Relaxed surfaces of HgOH2F2 (Pcca)

Miller indices refer to the conventional cell with roughly a = 5.8 Å, b = 14.7 Å, c = 5.8 Å. A slab's termination, or an adsorbate's site, needn't be the most stable one. Unless it was free, the lattice is the bulk crystal's, which may come from another functional.

A (010) slab (16 F, 16 H, 8 Hg and 8 O atoms), relaxed in r2SCAN+rVV10 with the first 8 atoms held:
48
Lattice="5.7799 0 0 0 5.7835 0 0 0 27.9882" pbc="T T F"
Hg 4.335 0 12.662
Hg 1.445 2.892 12.662
F 2.661 1.446 13.994
F 5.551 1.446 13.994
F 0.229 4.338 13.994
F 3.119 4.338 13.994
Hg 1.445 0 15.326
Hg 4.335 2.892 15.326
F 4.335 0 7.11
F 1.445 2.892 7.11
H 5.427 0.703 7.925
H 3.639 1.084 7.919
H 0.749 1.807 7.919
H 2.537 2.189 7.925
H 0.353 3.595 7.925
H 2.14 3.976 7.919
H 5.03 4.699 7.919
H 3.243 5.08 7.925
O 0.21 1.246 8.54
O 3.1 1.646 8.54
O 5.57 4.138 8.54
O 2.68 4.537 8.54
Hg 1.445 0 10.018
Hg 4.335 2.892 10.018
F 5.77 1.274 11.334
F 2.88 1.618 11.334
F 0.01 4.165 11.334
F 2.9 4.51 11.334
F 2.88 1.274 16.654
F 5.77 1.618 16.654
F 2.9 4.165 16.654
F 0.01 4.51 16.654
Hg 4.335 0 17.97
Hg 1.445 2.892 17.97
O 3.1 1.246 19.449
O 0.21 1.646 19.449
O 2.68 4.138 19.449
O 5.57 4.537 19.449
H 2.537 0.703 20.063
H 0.749 1.084 20.069
H 3.639 1.807 20.069
H 5.427 2.189 20.063
H 3.243 3.595 20.063
H 5.03 3.976 20.069
H 2.14 4.699 20.069
H 0.353 5.08 20.063
F 1.445 0 20.878
F 4.335 2.892 20.878

A (111) slab (48 F, 48 H, 24 Hg and 24 O atoms), relaxed in r2SCAN+rVV10 with the first 56 atoms held:
144
Lattice="8.1766 0 0 4.0857 15.2195 0 0 0 26.734" pbc="T T F"
H 2.29 6.304 11.008
H 3.827 6.3 11.011
O 3.061 6.912 11.15
F 1.159 0.054 11.255
F 7.028 9.674 11.541
O 5.126 2.817 11.646
H 4.36 3.428 11.785
H 5.897 3.425 11.788
F 3.202 9.603 11.796
H 5.375 6.034 11.975
H 8.941 6.025 11.998
Hg 5.115 10.916 12.025
Hg 9.203 10.916 12.025
O 1.018 2.691 12.095
F 11.409 12.243 12.226
H 1.784 3.287 12.292
H 8.424 3.285 12.288
F 3.072 4.199 12.273
F 7.16 4.199 12.273
F 6.997 12.156 12.538
O 5.349 6.428 12.885
O 8.971 6.423 12.904
F 11.115 14.795 12.97
F 7.292 14.725 13.223
H 3.332 3.015 13.255
H 6.898 3.012 13.28
Hg 3.072 7.81 13.281
Hg 7.16 7.81 13.281
Hg 1.029 0.82 13.453
Hg 5.117 0.82 13.453
H 5.38 5.619 13.454
H 8.945 5.615 13.479
F 9.072 9.125 13.511
O 3.306 2.208 13.83
O 6.928 2.202 13.849
F 5.249 9.054 13.764
F 9.366 11.694 14.196
H 2.317 5.343 14.442
H 3.854 5.345 14.446
F 5.117 4.432 14.461
F 9.206 4.432 14.461
F 4.954 11.607 14.507
O 3.083 5.939 14.639
H 3.337 2.606 14.736
Hg 7.16 12.933 14.709
Hg 11.249 12.933 14.709
H 6.902 2.596 14.759
H 6.381 5.206 14.946
H 7.917 5.202 14.949
F 4.985 14.247 14.938
O 7.151 5.814 15.088
F 9.336 14.175 15.193
F 2.942 8.576 15.479
O 1.041 1.718 15.584
H 1.811 2.326 15.726
H 8.451 2.33 15.723
O 7.562 7.511 7.534
H 4.438 3.811 7.635
H 8.536 7.404 7.572
O 5.22 3.198 7.701
F 3.39 5.056 7.736
H 7.247 6.584 7.726
H 4.614 6.831 7.717
H 5.968 3.859 7.808
F 10.778 10.476 7.84
F 6.668 10.616 7.759
H 2.514 6.214 7.977
F 7.025 5.004 8.067
Hg 5.079 11.82 8.23
O 1.871 6.921 8.343
Hg 9.241 11.735 8.323
F 7.693 13.032 8.482
F 11.608 12.997 8.505
O 4.836 7.269 8.553
H 3.01 4.179 8.937
H 7.476 4.095 8.972
H 9.631 6.417 9.086
F 2.798 0.727 9.203
H 4.884 6.5 9.181
Hg 6.927 8.817 9.306
Hg 2.998 8.652 9.447
F 7.134 0.563 9.504
Hg 5.047 1.955 9.514
Hg 1.057 1.901 9.668
O 7.573 3.332 9.693
O 2.912 3.496 9.667
F 4.883 9.899 9.73
F 9.156 9.73 9.885
F 9.215 5.617 10.447
F 5.417 12.712 10.414
H 2.881 3.977 10.518
F 5.059 5.551 10.47
H 6.38 6.339 10.471
H 7.952 6.434 10.453
H 7.589 3.797 10.556
O 7.132 6.969 10.643
F 9.261 12.644 10.627
Hg 7.204 14.027 10.771
Hg 11.327 14.014 10.777
F 4.879 0.161 10.988
F 7.399 8.47 15.746
Hg 5.037 9.835 15.957
Hg 9.159 9.822 15.963
O 5.146 1.661 16.091
F 7.103 11.205 16.107
H 9.397 4.653 16.216
H 4.689 4.833 16.178
H 4.326 2.197 16.281
H 5.898 2.291 16.263
F 3.063 3.013 16.287
F 7.218 3.079 16.263
F 10.947 11.138 16.32
F 7.207 14.119 16.849
O 4.705 5.298 17.041
F 11.48 13.951 17.004
O 9.366 5.135 17.067
Hg 3.044 6.73 17.066
Hg 7.231 6.675 17.219
F 5.144 8.067 17.229
Hg 5.189 15.198 17.287
Hg 9.436 15.032 17.428
F 9.479 7.903 17.531
H 7.394 2.131 17.553
H 2.647 2.213 17.648
H 4.802 4.535 17.762
H 9.268 4.451 17.797
O 7.442 1.362 18.181
F 4.756 10.853 18.229
F 8.67 10.817 18.252
O 2.23 1.709 18.391
Hg 7.123 12.115 18.411
Hg 11.285 12.029 18.504
F 5.252 3.627 18.667
H 1.587 2.417 18.757
H 6.31 4.772 18.926
F 5.585 13.373 18.894
H 7.663 1.799 19.017
H 5.031 2.047 19.008
F 8.888 3.574 18.998
O 7.058 5.432 19.033
F 9.696 13.233 18.975
H 7.839 4.819 19.099
O 4.716 1.12 19.2
H 3.741 1.226 19.162

A (010) slab (32 F, 32 H, 16 Hg and 16 O atoms), relaxed in r2SCAN+rVV10 with the first 52 atoms held:
96
Lattice="5.7799 0 0 0 5.7835 0 0 0 42.6482" pbc="T T F"
F 2.661 1.446 13.994
F 5.551 1.446 13.994
F 0.229 4.338 13.994
F 3.119 4.338 13.994
Hg 1.445 0 15.326
Hg 4.335 2.892 15.326
F 2.891 1.259 16.653
F 0.001 1.633 16.653
F 2.889 4.151 16.653
F 5.779 4.524 16.653
Hg 4.335 0 17.981
Hg 1.445 2.892 17.981
O 3.062 1.288 19.418
O 0.172 1.604 19.418
O 2.718 4.18 19.418
O 5.608 4.495 19.418
H 2.542 0.725 20.045
H 0.735 1.077 20.042
H 3.625 1.814 20.042
H 5.432 2.167 20.045
H 3.238 3.617 20.045
H 5.045 3.969 20.042
H 2.155 4.706 20.042
H 0.348 5.058 20.045
F 1.445 0 20.918
F 4.335 2.892 20.918
F 4.335 0 21.73
F 1.445 2.892 21.73
H 5.432 0.725 22.603
H 3.625 1.077 22.606
H 0.735 1.814 22.606
H 2.542 2.167 22.603
H 0.348 3.617 22.603
H 2.155 3.969 22.606
H 5.045 4.706 22.606
H 3.238 5.058 22.603
O 0.172 1.288 23.23
O 3.062 1.604 23.23
O 5.608 4.18 23.23
O 2.718 4.495 23.23
Hg 1.445 0 24.667
Hg 4.335 2.892 24.667
F 0.001 1.259 25.996
F 2.891 1.633 25.996
F 5.779 4.151 25.996
F 2.889 4.524 25.996
Hg 4.335 0 27.322
Hg 1.445 2.892 27.322
F 2.661 1.446 28.654
F 5.551 1.446 28.654
F 0.229 4.338 28.654
F 3.119 4.338 28.654
F 4.335 0 7.11
F 1.445 2.892 7.11
H 5.427 0.703 7.925
H 3.639 1.084 7.919
H 0.749 1.807 7.919
H 2.537 2.189 7.925
H 0.353 3.595 7.925
H 2.14 3.976 7.919
H 5.03 4.699 7.919
H 3.243 5.08 7.925
O 0.21 1.246 8.54
O 3.1 1.646 8.54
O 5.57 4.138 8.54
O 2.68 4.537 8.54
Hg 1.445 0 10.018
Hg 4.335 2.892 10.018
F 5.77 1.274 11.334
F 2.88 1.618 11.334
F 0.01 4.165 11.334
F 2.9 4.51 11.334
Hg 4.335 0 12.662
Hg 1.445 2.892 12.662
Hg 1.445 0 29.986
Hg 4.335 2.892 29.986
F 2.88 1.274 31.314
F 5.77 1.618 31.314
F 2.9 4.165 31.314
F 0.01 4.51 31.314
Hg 4.335 0 32.63
Hg 1.445 2.892 32.63
O 3.1 1.246 34.109
O 0.21 1.646 34.109
O 2.68 4.138 34.109
O 5.57 4.537 34.109
H 2.537 0.703 34.723
H 0.749 1.084 34.729
H 3.639 1.807 34.729
H 5.427 2.189 34.723
H 3.243 3.595 34.723
H 5.03 3.976 34.729
H 2.14 4.699 34.729
H 0.353 5.08 34.723
F 1.445 0 35.538
F 4.335 2.892 35.538
